Relaxed point defects in GaSe (P-6m2)

Each is one defect in a periodic cell, named by the atoms that it adds and removes. Nearby atoms may have rearranged, and its site needn't be the most stable one. Unless it was free, the lattice is the bulk crystal's, which may come from another functional.

One Ga vacancy (Ga27Se28, charge +1), relaxed in r2SCAN+rVV10:
55
Lattice="7.5108 6.5045 0 -1.8777 9.7568 0 0 0 16.0618" pbc="T T T"
Ga -0.013 6.468 1.347
Ga 5.632 9.726 1.347
Ga 3.747 12.989 1.349
Ga 1.859 3.227 1.377
Ga 3.753 6.479 1.355
Ga 1.874 9.729 1.356
Ga 5.621 16.238 1.361
Se -0.031 4.312 2.521
Se 3.738 4.312 2.511
Se 1.858 7.557 2.495
Se 5.615 7.568 2.515
Se -0.016 10.807 2.51
Se 3.75 10.817 2.495
Se 5.614 14.068 2.497
Se 1.98 3.259 5.501
Se 0.033 6.434 5.506
Se 3.896 6.58 5.53
Se -1.767 9.791 5.545
Se 3.931 12.845 5.528
Se 2.076 9.693 5.553
Ga 1.996 5.398 6.53
Ga 5.809 5.353 6.501
Ga 0.069 8.658 6.554
Se 6.251 9.445 6.557
Ga 1.922 11.932 6.552
Ga 5.792 11.907 6.846
Ga 3.885 8.622 6.862
Ga -0.366 2.405 8.847
Ga 5.541 5.45 8.939
Ga 1.808 5.55 8.962
Ga -0.02 8.752 8.985
Ga 1.813 11.968 8.985
Ga 3.638 8.75 9.269
Ga 5.556 12.057 9.256
Se 1.651 3.297 9.916
Se 7.391 6.704 9.915
Se 3.688 6.495 10.214
Se 3.6 13.133 10.239
Se -0.015 6.64 10.261
Se 1.73 9.886 10.276
Se 5.51 9.871 10.401
Se -0.011 4.305 13.83
Se 3.723 4.304 13.825
Se 1.865 7.566 13.831
Se 5.616 7.555 13.833
Se -0.022 10.819 13.828
Se 3.738 10.818 13.835
Se 5.615 14.07 13.817
Ga 1.867 3.221 15
Ga -0.009 6.477 14.975
Ga 3.746 6.468 14.983
Ga 1.865 9.734 14.983
Ga 5.628 9.726 14.976
Ga 3.741 12.993 14.974
Ga 5.627 16.23 14.984

One Ga vacancy (Ga27Se28, charge -1), relaxed in r2SCAN+rVV10:
55
Lattice="7.5108 6.5045 0 -1.8777 9.7568 0 0 0 16.0618" pbc="T T T"
Ga 1.869 3.286 1.21
Ga 0.048 6.471 1.211
Ga 3.717 6.477 1.212
Ga 1.936 9.741 1.21
Ga 5.615 9.804 1.216
Ga 3.725 12.955 1.212
Se -0.181 10.711 1.949
Se 5.624 14.298 1.948
Se 5.798 7.487 1.964
Se -0.016 4.335 2.431
Se 3.74 4.314 2.417
Se 1.887 7.595 2.424
Se 3.745 10.834 2.464
Se 0.005 0.008 5.622
Se 5.633 9.753 5.648
Se 1.877 3.258 5.654
Se -0.001 6.515 5.652
Se 3.769 6.513 5.65
Se 1.873 9.773 5.653
Se 3.771 13.02 5.65
Ga 0.007 2.162 6.811
Ga 1.893 5.431 6.811
Ga 5.66 5.431 6.811
Ga 0.002 8.686 6.811
Ga 3.76 8.68 6.813
Ga 1.893 11.941 6.812
Ga 5.648 11.922 6.813
Ga 0.008 2.163 9.246
Ga 1.893 5.427 9.25
Ga 5.661 5.432 9.248
Ga -0.001 8.687 9.247
Ga 3.759 8.682 9.248
Ga 1.891 11.94 9.247
Ga 5.65 11.922 9.248
Se 0.004 0.011 10.438
Se 1.877 3.255 10.408
Se 0.002 6.516 10.406
Se 3.768 6.514 10.407
Se 1.87 9.772 10.408
Se 5.635 9.752 10.411
Se 3.77 13.019 10.407
Se -0.02 4.335 13.627
Se 3.741 4.313 13.644
Se 1.89 7.594 13.625
Se 3.745 10.828 13.592
Se 5.798 7.479 14.1
Se -0.177 10.708 14.118
Se 5.626 14.288 14.105
Ga 1.867 3.287 14.848
Ga 0.054 6.473 14.845
Ga 3.713 6.475 14.849
Ga 5.615 9.799 14.844
Ga 3.727 12.95 14.844
Ga 1.94 9.733 14.85
Ga -1.855 9.729 16.059

One Ga vacancy (Ga27Se28, charge -3), relaxed in r2SCAN+rVV10:
55
Lattice="7.5108 6.5045 0 -1.8777 9.7568 0 0 0 16.0618" pbc="T T T"
Ga 1.9 3.174 1.224
Ga -0.097 6.496 1.222
Ga 3.769 6.55 1.222
Ga 5.603 9.662 1.229
Ga 1.834 9.785 1.225
Ga 3.795 13.01 1.228
Se -0.016 4.292 2.336
Se 3.743 4.35 2.345
Se 1.812 7.575 2.341
Se -0.05 10.795 2.293
Se 5.601 14.157 2.276
Se 5.611 7.551 2.35
Se 3.744 10.828 2.373
Se 1.895 3.258 5.61
Se 0.014 6.51 5.615
Se 3.772 6.514 5.612
Se -1.858 9.767 5.603
Se 1.893 9.768 5.614
Se 5.65 9.763 5.611
Se 3.772 13.017 5.612
Ga 0.026 2.173 6.777
Ga 1.905 5.426 6.783
Ga 5.663 5.431 6.774
Ga 0.021 8.681 6.776
Ga 3.778 8.681 6.778
Ga 1.901 11.936 6.78
Ga 5.656 11.927 6.778
Ga 0.028 2.172 9.22
Ga 1.907 5.426 9.224
Ga 5.663 5.431 9.218
Ga 0.016 8.679 9.219
Ga 3.78 8.678 9.221
Ga 1.9 11.935 9.221
Ga 5.657 11.927 9.219
Se 1.894 3.257 10.396
Se 0.013 6.511 10.388
Se 3.778 6.512 10.393
Se -1.861 9.766 10.398
Se 1.89 9.764 10.384
Se 5.653 9.762 10.389
Se 3.773 13.019 10.386
Se -0.015 4.297 13.707
Se 3.742 4.354 13.693
Se 1.822 7.582 13.705
Se 5.603 7.57 13.693
Se -0.027 10.822 13.736
Se 3.747 10.837 13.671
Se 5.606 14.129 13.776
Ga 1.903 3.203 14.846
Ga 3.762 6.545 14.842
Ga 5.602 9.687 14.84
Ga 1.85 9.788 14.84
Ga 3.774 13.007 14.846
Ga -0.068 6.488 14.851
Ga -0.006 0.05 15.807

One Ga vacancy (Ga27Se28, charge -2, atomic moments summing to 0.7 μB), relaxed in r2SCAN+rVV10:
55
Lattice="7.5108 6.5045 0 -1.8777 9.7568 0 0 0 16.0618" pbc="T T T"
Ga 1.873 3.249 1.21
Ga -0.026 6.476 1.212
Ga 3.713 6.51 1.215
Ga 1.889 9.76 1.211
Ga 5.584 9.752 1.222
Ga 3.739 12.965 1.217
Se -0.143 10.746 2.049
Se 5.7 7.516 2.102
Se 5.598 14.22 2.071
Se -0.031 4.314 2.392
Se 3.732 4.33 2.387
Se 1.833 7.59 2.394
Se 3.727 10.831 2.443
Se 1.897 3.258 5.62
Se 0.013 6.512 5.621
Se 3.778 6.519 5.618
Se -1.856 9.769 5.595
Se 1.886 9.773 5.619
Se 5.648 9.758 5.617
Se 3.783 13.021 5.617
Ga 0.026 2.169 6.78
Ga 1.907 5.43 6.782
Ga 5.671 5.435 6.777
Ga 0.016 8.684 6.78
Ga 3.773 8.686 6.782
Ga 1.909 11.94 6.783
Ga 5.659 11.925 6.784
Ga 0.029 2.164 9.219
Ga 1.91 5.428 9.223
Ga 5.674 5.438 9.217
Ga 0.009 8.684 9.22
Ga 3.775 8.684 9.22
Ga 1.909 11.939 9.221
Ga 5.657 11.925 9.221
Se 1.896 3.256 10.386
Se 0.014 6.513 10.381
Se 3.783 6.517 10.386
Se -1.86 9.769 10.413
Se 1.883 9.769 10.381
Se 5.654 9.754 10.384
Se 3.78 13.028 10.384
Se 3.737 4.34 13.649
Se 3.734 10.835 13.602
Se -0.021 4.31 13.654
Se 1.847 7.589 13.653
Se 5.711 7.525 13.94
Se -0.121 10.757 13.949
Se 5.603 14.207 13.954
Ga 1.885 3.257 14.842
Ga -0.006 6.47 14.843
Ga 3.717 6.507 14.846
Ga 1.902 9.759 14.84
Ga 5.591 9.773 14.842
Ga 3.726 12.966 14.84
Ga -1.868 9.736 15.906

One Se vacancy (Ga28Se27, charge +2), relaxed in r2SCAN+rVV10:
55
Lattice="7.5108 6.5045 0 -1.8777 9.7568 0 0 0 16.0618" pbc="T T T"
Ga 1.847 3.621 1.052
Ga 7.174 6.314 1.064
Ga 2.188 9.584 1.083
Ga -0.034 6.539 1.208
Ga 3.716 6.498 1.248
Ga 5.652 9.748 1.209
Ga 3.714 12.99 1.196
Se 0.001 4.322 2.421
Se 3.699 4.29 2.423
Se 1.822 7.622 2.44
Se 5.627 7.572 2.422
Se 3.739 10.849 2.421
Se 5.594 14.106 2.417
Se 1.898 3.248 5.678
Se 0.018 6.515 5.686
Se 3.775 6.513 5.683
Se -1.848 9.77 5.683
Se 1.888 9.772 5.679
Se 5.651 9.761 5.68
Se 3.776 13.014 5.683
Ga 0.027 2.176 6.848
Ga 1.907 5.419 6.836
Ga 5.666 5.429 6.839
Ga 3.775 8.684 6.837
Ga 1.905 11.932 6.848
Ga 5.66 11.925 6.842
Ga 0.029 8.682 6.851
Ga 0.025 2.175 9.281
Ga 1.909 5.429 9.272
Ga 5.667 5.427 9.275
Ga 0.02 8.678 9.283
Ga 3.778 8.684 9.273
Ga 1.904 11.932 9.28
Ga 5.658 11.927 9.276
Se 1.896 3.263 10.434
Se 0.019 6.507 10.432
Se 3.78 6.514 10.426
Se -1.86 9.769 10.445
Se 1.892 9.764 10.435
Se 5.648 9.762 10.436
Se 3.775 13.018 10.433
Se -0.053 4.353 13.64
Se 3.744 4.356 13.648
Se -0.028 10.837 13.633
Se 5.605 14.077 13.643
Se 1.845 7.564 13.66
Se 5.577 7.599 13.661
Se 3.744 10.844 13.655
Ga 1.851 3.261 14.693
Ga 7.483 6.502 14.706
Ga 1.86 9.753 14.72
Ga -0.03 6.507 14.825
Ga 3.727 6.503 14.844
Ga 5.622 9.756 14.828
Ga 3.734 13.007 14.815

One Se vacancy (Ga28Se27, charge -2), loosely relaxed in r2SCAN+rVV10:
55
Lattice="7.5108 6.5045 0 -1.8777 9.7568 0 0 0 16.0618" pbc="T T T"
Ga 1.518 2.936 1.23
Ga 3.739 6.366 1.242
Ga -0.059 6.512 1.267
Ga 1.423 9.693 1.276
Ga 5.45 9.703 1.3
Ga -1.101 10.227 1.277
Ga 3.733 13.013 1.257
Se 3.561 4.143 2.302
Se 5.707 7.476 2.258
Se 5.625 14.248 2.31
Se -0.164 4.347 2.393
Se 1.893 7.488 2.38
Se 3.519 10.826 2.357
Se 0.016 0.019 5.626
Se 1.879 3.255 5.636
Se 0.003 6.518 5.636
Se 3.766 6.509 5.617
Se 1.873 9.773 5.635
Se 5.635 9.765 5.626
Se 3.764 13.014 5.62
Ga 0.006 2.178 6.803
Ga 1.895 5.436 6.788
Ga 5.652 5.425 6.782
Ga 0.011 8.684 6.805
Ga 3.769 8.677 6.782
Ga 1.895 11.942 6.8
Ga 5.645 11.93 6.797
Ga 0.009 2.174 9.237
Ga 1.904 5.433 9.225
Ga 5.655 5.425 9.221
Ga 0.014 8.678 9.238
Ga 3.772 8.678 9.217
Ga 1.896 11.937 9.238
Ga 5.652 11.925 9.235
Se 0.005 0.006 10.4
Se 1.882 3.269 10.39
Se 0.014 6.508 10.394
Se 3.774 6.516 10.391
Se 1.892 9.763 10.389
Se 5.635 9.757 10.4
Se 3.771 13.021 10.397
Se 3.788 4.341 13.65
Se 0.068 10.89 13.566
Se 3.797 10.874 13.649
Se -0.054 4.352 13.684
Se 1.894 7.562 13.677
Se 5.679 7.581 13.811
Se 5.663 14.166 13.768
Ga 1.877 3.279 14.855
Ga 0.03 6.506 14.887
Ga 3.761 6.469 14.873
Ga 1.916 9.786 14.884
Ga 5.604 9.783 14.913
Ga 3.78 13.025 14.868
Ga -1.691 9.848 14.973

One interstitial Ga atom (Ga29Se28, charge -1), loosely relaxed in r2SCAN+rVV10:
57
Lattice="7.5108 6.5045 0 -1.8777 9.7568 0 0 0 16.0618" pbc="T T T"
Ga 1.833 3.275 1.138
Ga -0.075 6.529 1.139
Ga 7.412 6.539 1.218
Ga 3.656 6.584 1.218
Ga 1.791 9.815 1.173
Ga 5.559 9.833 1.206
Ga 3.692 13.105 1.458
Se -0.071 4.379 2.338
Se -0.1 10.893 2.331
Se 3.58 4.441 2.448
Se 1.789 7.628 2.395
Se 5.543 7.618 2.386
Se 3.665 10.809 2.45
Se 5.667 14.182 2.471
Se 1.876 9.743 5.65
Se 1.874 3.229 5.656
Se 0.005 6.488 5.655
Se 3.754 6.488 5.654
Se -1.876 9.747 5.654
Se 5.632 9.743 5.652
Se 3.758 12.989 5.652
Ga 0.002 2.154 6.82
Ga 1.888 5.398 6.813
Ga 5.642 5.403 6.81
Ga 0.009 8.659 6.813
Ga 3.762 8.657 6.811
Ga 1.886 11.905 6.814
Ga 5.649 11.908 6.815
Ga 1.885 5.397 9.243
Ga 5.648 5.397 9.241
Ga 0.01 8.667 9.246
Ga 3.759 8.653 9.245
Ga 1.887 11.912 9.247
Ga 5.638 11.908 9.246
Ga 0.004 2.15 9.251
Se 1.875 3.233 10.41
Se -0.001 6.493 10.394
Se 3.76 6.477 10.395
Se 1.882 9.748 10.411
Se 5.625 9.737 10.408
Se 3.757 12.99 10.412
Se 5.633 16.243 10.411
Se 1.98 7.57 13.469
Se -0.172 4.372 13.615
Se 5.574 7.526 13.644
Se 3.666 4.289 13.714
Se -0.118 10.819 13.674
Se 5.64 14.099 13.679
Se 3.674 10.907 13.785
Ga 1.678 3.303 14.75
Ga 0.131 6.629 14.731
Ga 3.716 6.451 14.828
Ga 7.438 6.455 14.847
Ga 1.766 9.649 14.807
Ga 5.56 9.677 14.845
Ga 5.093 12.432 15.531
Ga 2.307 12.334 15.569

One interstitial Ga atom (Ga29Se28, charge -3), loosely relaxed in r2SCAN+rVV10:
57
Lattice="7.5108 6.5045 0 -1.8777 9.7568 0 0 0 16.0618" pbc="T T T"
Ga 1.871 3.306 1.144
Ga -0.094 6.574 1.088
Ga 7.461 6.609 1.212
Ga 3.589 6.653 1.178
Ga 5.558 9.891 1.278
Ga 1.836 9.961 1.268
Ga 3.696 13.132 1.441
Se -0.044 4.441 2.341
Se 5.522 7.64 2.347
Se 3.604 4.521 2.44
Se 1.754 7.672 2.412
Se 5.662 14.246 2.44
Se -0.144 10.981 2.451
Se 3.779 10.936 2.62
Se 1.863 3.211 5.646
Se 1.857 9.725 5.618
Se 5.665 9.702 5.627
Se 3.751 12.98 5.636
Se 0.008 6.457 5.65
Se 3.757 6.492 5.651
Se -1.863 9.709 5.662
Ga 0 2.121 6.821
Ga 1.915 5.385 6.807
Ga 5.637 5.407 6.814
Ga 0.028 8.622 6.81
Ga 3.772 8.7 6.816
Ga 1.897 11.9 6.809
Ga 5.622 11.884 6.784
Ga 1.94 5.306 9.233
Ga 5.669 5.353 9.227
Ga 0.053 8.577 9.24
Ga 3.808 8.575 9.235
Ga 1.96 11.816 9.228
Ga 5.618 11.856 9.207
Ga 0.029 2.097 9.251
Se 1.927 3.145 10.406
Se 0.02 6.384 10.358
Se 3.781 6.394 10.422
Se -1.838 9.665 10.387
Se 1.915 9.664 10.427
Se 5.648 9.685 10.401
Se 3.778 12.939 10.419
Se 2.028 7.387 13.175
Se -0.271 4.454 13.619
Se -0.166 10.977 13.618
Se 5.55 7.592 13.702
Se 5.639 14.198 13.651
Se 3.713 4.246 13.821
Se 3.559 10.852 13.925
Ga 0.199 6.812 14.678
Ga 1.606 3.429 14.751
Ga 3.642 6.482 14.776
Ga 7.475 6.562 14.832
Ga 1.493 9.398 14.863
Ga 5.522 9.74 14.913
Ga 5.09 12.511 15.457
Ga 2.238 12.197 15.657

One interstitial Ga atom (Ga29Se28, charge +2, atomic moments summing to 0.7 μB), relaxed in r2SCAN+rVV10:
57
Lattice="7.5108 6.5045 0 -1.8777 9.7568 0 0 0 16.0618" pbc="T T T"
Ga 1.832 3.292 1.064
Ga 7.431 6.466 1.133
Ga 3.739 6.596 1.128
Ga 1.861 9.714 1.06
Ga 5.713 9.731 1.131
Ga 3.791 13.042 1.061
Ga -0.007 6.512 1.153
Se 3.744 4.339 2.213
Se -0.011 10.86 2.211
Se 3.736 10.851 2.198
Se 0.011 4.343 2.334
Se 1.854 7.616 2.326
Se 5.613 7.594 2.338
Se 5.606 14.084 2.326
Ga 1.874 11.917 3.976
Se 0.008 6.503 5.692
Se 3.759 6.517 5.688
Se 5.661 9.746 5.68
Se 5.625 16.241 5.695
Se 1.925 3.23 5.836
Se 1.877 9.796 5.832
Se 3.719 12.967 5.838
Ga -0.019 2.119 6.892
Ga 1.899 5.484 6.893
Ga 5.623 5.464 6.89
Ga -0.043 8.638 6.895
Ga 3.829 8.661 6.887
Ga 5.705 11.873 6.893
Ga 1.887 11.913 7.125
Ga 0.012 2.167 9.33
Ga 1.897 5.414 9.328
Ga 5.646 5.407 9.329
Ga 0.014 8.672 9.332
Ga 3.771 8.672 9.325
Ga 5.654 11.913 9.331
Ga 1.89 11.918 9.514
Se 1.847 3.271 10.517
Se 0.011 6.502 10.462
Se 3.766 6.5 10.462
Se 1.886 9.707 10.519
Se 5.635 9.749 10.474
Se -1.873 9.755 10.464
Se 3.803 13.022 10.518
Se 3.734 4.347 13.599
Se -0.032 4.36 13.585
Se 1.85 7.566 13.592
Se 5.614 7.589 13.622
Se -0.027 10.836 13.6
Se 3.75 10.835 13.605
Se 5.638 14.104 13.596
Ga 1.847 3.262 14.707
Ga 3.735 6.507 14.747
Ga 1.868 9.74 14.705
Ga 3.758 13.02 14.705
Ga -0.011 6.503 14.779
Ga 7.503 6.5 14.753
Ga 5.64 9.763 14.751

One interstitial Se atom (Ga28Se29, charge +2), relaxed in r2SCAN+rVV10:
57
Lattice="7.5108 6.5045 0 -1.8777 9.7568 0 0 0 16.0618" pbc="T T T"
Se -0.486 9.655 0.064
Ga 5.615 9.659 1.15
Ga -0.118 6.487 1.238
Ga 3.732 6.493 1.209
Ga 3.728 13.077 1.206
Ga 1.832 3.142 1.325
Ga 1.53 9.745 1.769
Ga -1.79 9.707 2.064
Se 3.64 10.8 2.164
Se -0.101 4.288 2.354
Se 3.713 4.347 2.378
Se 1.796 7.472 2.429
Se 5.522 7.597 2.473
Se 5.562 13.877 2.658
Se -0.013 11.066 3.061
Se 0.005 6.574 5.703
Se 3.784 6.572 5.672
Se 1.921 9.79 5.736
Se 5.649 9.826 5.679
Se 3.746 13.046 5.721
Se 0.01 0.045 5.759
Se 1.902 3.353 5.774
Ga 0.009 2.248 6.858
Ga 1.911 5.546 6.856
Ga 5.623 5.46 6.862
Ga 0.046 8.722 6.872
Ga 3.82 8.716 6.86
Ga 1.895 11.957 6.876
Ga 5.652 11.978 6.86
Ga 0.037 2.244 9.278
Ga 5.639 5.463 9.283
Ga 1.916 5.556 9.258
Ga -0.019 8.679 9.304
Ga 3.905 8.671 9.296
Ga 5.648 11.971 9.288
Ga 1.906 12.053 9.303
Se 0.007 0.056 10.424
Se 1.894 3.387 10.387
Se 1.946 9.783 10.423
Se 0.01 6.542 10.457
Se 3.792 6.548 10.482
Se 5.691 9.821 10.479
Se 3.776 13.071 10.462
Ga 1.941 9.75 13.037
Se 0.002 11.172 13.069
Se 5.648 13.9 13.42
Se 1.872 7.407 13.564
Se 5.637 7.548 13.601
Se 3.941 10.922 13.586
Se 3.746 4.335 13.715
Se 0.075 4.306 13.766
Ga -1.643 9.689 14
Ga 3.8 6.507 14.846
Ga 5.711 9.673 14.804
Ga 3.772 13.074 14.823
Ga 1.937 3.147 14.912
Ga -0.059 6.539 14.868

One interstitial Se atom (Ga28Se29, charge -2), relaxed in r2SCAN+rVV10:
57
Lattice="7.5108 6.5045 0 -1.8777 9.7568 0 0 0 16.0618" pbc="T T T"
Ga 1.771 3.337 1.222
Ga -0.125 6.581 1.222
Ga 3.625 6.587 1.219
Ga 7.37 6.591 1.238
Ga 1.765 9.847 1.226
Ga 5.5 9.858 1.22
Ga 3.626 13.104 1.223
Se -0.121 4.415 2.374
Se 3.624 4.424 2.402
Se 1.744 7.675 2.372
Se 5.476 7.69 2.372
Se -0.13 10.923 2.371
Se 3.624 10.946 2.389
Se 5.501 14.168 2.381
Se 7.278 6.559 5.202
Se 0.147 6.436 5.485
Se 2.129 9.677 5.484
Se 1.987 2.986 5.631
Se 5.85 9.812 5.579
Se 3.775 6.404 5.684
Se 3.838 12.965 5.74
Ga 0.044 1.912 6.716
Ga 1.877 5.19 6.663
Ga 5.805 5.458 6.725
Ga 3.99 8.695 6.676
Ga 2.003 11.689 6.792
Ga 5.847 11.973 6.754
Ga 1.324 7.921 7.298
Se -0.644 9.121 7.83
Ga 1.841 5.522 9.072
Ga 3.682 8.623 9.109
Ga -0.035 2.076 9.193
Ga 5.753 5.485 9.182
Ga 1.891 11.844 9.214
Ga 5.728 11.93 9.194
Ga -0.076 8.753 10.025
Se 1.868 3.216 10.277
Se 3.737 6.465 10.281
Se 5.608 9.765 10.336
Se 3.799 13.025 10.277
Se 0.033 6.38 10.586
Se 2.043 9.804 10.61
Se 7.275 6.641 10.801
Se -0.127 4.41 13.693
Se 3.617 4.428 13.66
Se 1.742 7.676 13.702
Se 5.478 7.692 13.712
Se -0.134 10.922 13.712
Se 3.629 10.947 13.696
Se 5.496 14.176 13.708
Ga 1.766 3.343 14.853
Ga -0.126 6.578 14.856
Ga 3.625 6.58 14.856
Ga 7.367 6.595 14.865
Ga 1.767 9.848 14.859
Ga 5.504 9.863 14.865
Ga 3.612 13.108 14.857

One interstitial Se atom (Ga28Se29, charge -4), relaxed in r2SCAN+rVV10:
57
Lattice="7.5108 6.5045 0 -1.8777 9.7568 0 0 0 16.0618" pbc="T T T"
Ga 3.979 13.132 0.949
Ga 1.939 3.335 1.035
Ga -0.078 6.443 1.027
Ga 3.772 6.361 1.01
Ga 7.389 6.601 1.001
Ga 5.831 9.693 0.995
Ga 1.919 9.749 1.692
Se 4.16 11.026 1.992
Se 1.862 7.235 2.131
Se -0.273 11.003 2.144
Se 3.9 4.22 2.193
Se 0.072 4.326 2.227
Se 5.497 7.574 2.226
Se 5.713 14.25 2.22
Se 2.069 9.923 4.033
Se -0.201 6.606 5.54
Se 0.019 0.11 5.685
Se 1.814 3.335 5.714
Se 3.688 6.578 5.661
Se 5.518 9.774 5.746
Se 3.674 13.064 5.765
Ga 5.619 5.518 6.825
Ga 1.699 5.564 6.751
Se 1.745 9.968 6.772
Ga 5.562 11.973 6.846
Ga -0.025 2.255 6.871
Ga -0.17 8.591 6.965
Ga 3.704 8.634 6.961
Ga 3.665 3.488 7.481
Ga 2.107 5.211 9.13
Ga 0.023 2.105 9.308
Ga 5.604 5.347 9.26
Ga 1.853 11.654 9.283
Ga 5.679 11.887 9.286
Ga -0.09 8.477 9.384
Ga 3.781 8.519 9.369
Se 3.808 12.949 10.447
Se 1.839 3.172 10.514
Se 0.074 6.315 10.463
Se 3.763 6.376 10.527
Se 5.629 9.705 10.452
Se 5.605 16.221 10.502
Se 1.84 9.538 10.555
Se 3.766 4.288 13.448
Se 5.61 7.562 13.439
Se 5.69 14.113 13.417
Se 0.021 4.319 13.477
Se 1.876 7.619 13.729
Se 0.075 10.796 13.715
Se 3.724 10.781 13.74
Ga 3.835 13.077 14.623
Ga 1.902 3.283 14.691
Ga 3.802 6.425 14.665
Ga -0.053 6.46 14.687
Ga 7.468 6.49 14.656
Ga 5.722 9.69 14.668
Ga 1.895 9.731 15.186

One interstitial Se atom (Ga28Se29, charge +1, atomic moments summing to 0.6 μB), relaxed in r2SCAN+rVV10:
57
Lattice="7.5108 6.5045 0 -1.8777 9.7568 0 0 0 16.0618" pbc="T T T"
Ga 3.755 6.51 1.228
Ga 1.903 3.112 1.335
Ga -0.06 6.537 1.275
Ga 5.645 9.705 1.269
Ga 1.753 9.887 1.315
Ga 3.823 13.037 1.284
Ga -1.782 9.739 2.094
Se 1.853 7.6 2.334
Se 0.007 4.314 2.358
Se 3.77 4.35 2.368
Se 3.805 10.858 2.395
Se 5.525 7.609 2.544
Se 5.627 13.918 2.704
Se 0.129 10.99 2.936
Se 0.032 0.043 5.746
Se 1.909 3.333 5.732
Se 0.024 6.568 5.696
Se 3.784 6.575 5.665
Se 1.93 9.791 5.727
Se 5.662 9.816 5.681
Se 3.745 13.043 5.709
Ga 0.029 2.241 6.847
Ga 1.923 5.515 6.836
Ga 5.633 5.462 6.832
Ga 5.658 11.979 6.837
Ga 0.063 8.717 6.869
Ga 3.82 8.718 6.863
Ga 1.892 11.954 6.871
Ga 1.914 5.534 9.24
Ga 0.035 2.246 9.268
Ga 5.633 5.458 9.251
Ga 0.012 8.687 9.304
Ga 3.875 8.686 9.3
Ga 1.895 12.017 9.303
Ga 5.652 11.972 9.264
Se 0 0.047 10.396
Se 1.894 3.376 10.391
Se 0.014 6.537 10.437
Se 3.771 13.064 10.433
Se 3.785 6.54 10.457
Se 1.942 9.777 10.465
Se 5.685 9.826 10.465
Se -0.066 11.127 13.062
Ga 1.868 9.729 13.204
Se 5.588 13.855 13.392
Se 5.507 7.604 13.527
Se 1.816 7.374 13.587
Se 3.888 10.891 13.652
Se 0.016 4.28 13.835
Se 3.729 4.29 13.751
Ga -1.835 9.673 13.964
Ga 1.899 3.084 14.935
Ga 3.778 6.484 14.858
Ga -0.132 6.559 14.903
Ga 5.665 9.637 14.904
Ga 3.762 13.055 14.887
Se -0.78 9.727 16.041

One interstitial Se atom (Ga28Se29, charge -1, atomic moments summing to 0.6 μB), relaxed in r2SCAN+rVV10:
57
Lattice="7.5108 6.5045 0 -1.8777 9.7568 0 0 0 16.0618" pbc="T T T"
Ga 1.777 3.329 1.215
Ga -0.129 6.574 1.215
Ga 3.627 6.577 1.213
Ga 7.373 6.589 1.23
Ga 1.763 9.849 1.217
Ga 5.504 9.834 1.207
Ga 3.625 13.113 1.214
Se -0.125 4.397 2.354
Se 3.622 4.421 2.4
Se 1.743 7.671 2.356
Se 5.476 7.679 2.369
Se -0.129 10.921 2.369
Se 3.636 10.945 2.359
Se 5.502 14.168 2.374
Se 7.319 6.581 5.234
Se 0.107 6.321 5.383
Se 2.141 9.779 5.386
Se 1.972 3.082 5.705
Se 3.781 6.428 5.668
Se 5.778 9.79 5.673
Se 3.837 12.991 5.748
Ga 0.045 1.929 6.735
Ga 1.898 5.296 6.741
Ga 5.819 5.488 6.731
Ga 3.895 8.666 6.725
Ga 1.104 8.061 6.784
Ga 1.99 11.754 6.807
Ga 5.811 11.977 6.793
Se -0.653 9.014 7.903
Ga 0 2.037 9.205
Ga 1.854 5.422 9.18
Ga 5.752 5.493 9.195
Ga 3.741 8.665 9.177
Ga 1.923 11.828 9.231
Ga 5.748 11.972 9.226
Ga -0.027 8.703 10.093
Se 1.894 3.192 10.306
Se 3.742 6.483 10.301
Se 5.645 9.765 10.322
Se 3.804 13.036 10.298
Se 0.06 6.347 10.642
Se 2.056 9.801 10.633
Se 7.309 6.62 10.81
Se 3.62 4.418 13.648
Se -0.127 4.397 13.704
Se 1.746 7.669 13.703
Se 5.478 7.675 13.703
Se -0.129 10.919 13.704
Se 3.633 10.943 13.697
Se 5.501 14.172 13.7
Ga 1.775 3.335 14.849
Ga 3.626 6.565 14.85
Ga 3.615 13.108 14.849
Ga -0.125 6.573 14.851
Ga 7.374 6.59 14.856
Ga 1.767 9.844 14.852
Ga 5.503 9.841 14.856

Ga in place of one Se atom (Ga29Se27, charge +1), relaxed in r2SCAN+rVV10:
56
Lattice="7.5108 6.5045 0 -1.8777 9.7568 0 0 0 16.0618" pbc="T T T"
Ga 1.641 3.434 1.107
Ga 7.307 6.752 1.237
Ga 3.64 6.407 1.267
Ga -0.087 6.61 1.274
Ga 5.586 9.745 1.276
Ga 3.724 13.065 1.278
Ga 2 9.78 1.487
Se 3.588 4.146 2.442
Se -0.086 4.392 2.449
Ga 0.036 10.804 2.44
Se 5.606 14.298 2.422
Se 1.846 7.522 2.475
Se 5.432 7.565 2.489
Se 3.883 10.937 2.508
Se 1.909 3.211 5.596
Se 0.028 6.498 5.608
Se 3.794 6.485 5.603
Se 5.678 9.74 5.613
Se -1.809 9.769 5.588
Se 1.921 9.757 5.597
Se 3.799 13.004 5.605
Ga 1.916 5.408 6.749
Ga 0.044 2.157 6.787
Ga 5.688 5.412 6.751
Ga 0.06 8.667 6.768
Ga 3.809 8.654 6.76
Ga 1.933 11.918 6.77
Ga 5.677 11.909 6.772
Ga 0.052 2.15 9.219
Ga 1.921 5.388 9.186
Ga 5.698 5.419 9.19
Ga 0.05 8.672 9.203
Ga 3.792 8.663 9.193
Ga 1.926 11.91 9.204
Ga 5.684 11.918 9.2
Se 0.051 6.498 10.35
Se 3.789 6.485 10.33
Se 3.796 13.008 10.349
Se 1.92 3.238 10.37
Se -1.834 9.743 10.378
Se 1.919 9.747 10.367
Se 5.666 9.747 10.353
Se 3.706 4.332 13.693
Se -0.113 4.373 13.699
Se 5.533 7.605 13.713
Se 5.561 14.135 13.75
Se 1.821 7.632 13.829
Se -0.015 10.803 13.753
Se 3.678 10.85 13.795
Ga 1.796 3.253 14.74
Ga -0.073 6.525 14.907
Ga 3.702 6.466 14.896
Ga 7.435 6.563 14.861
Ga 5.573 9.75 14.902
Ga 3.71 13.033 14.906
Ga 1.852 9.785 15.057
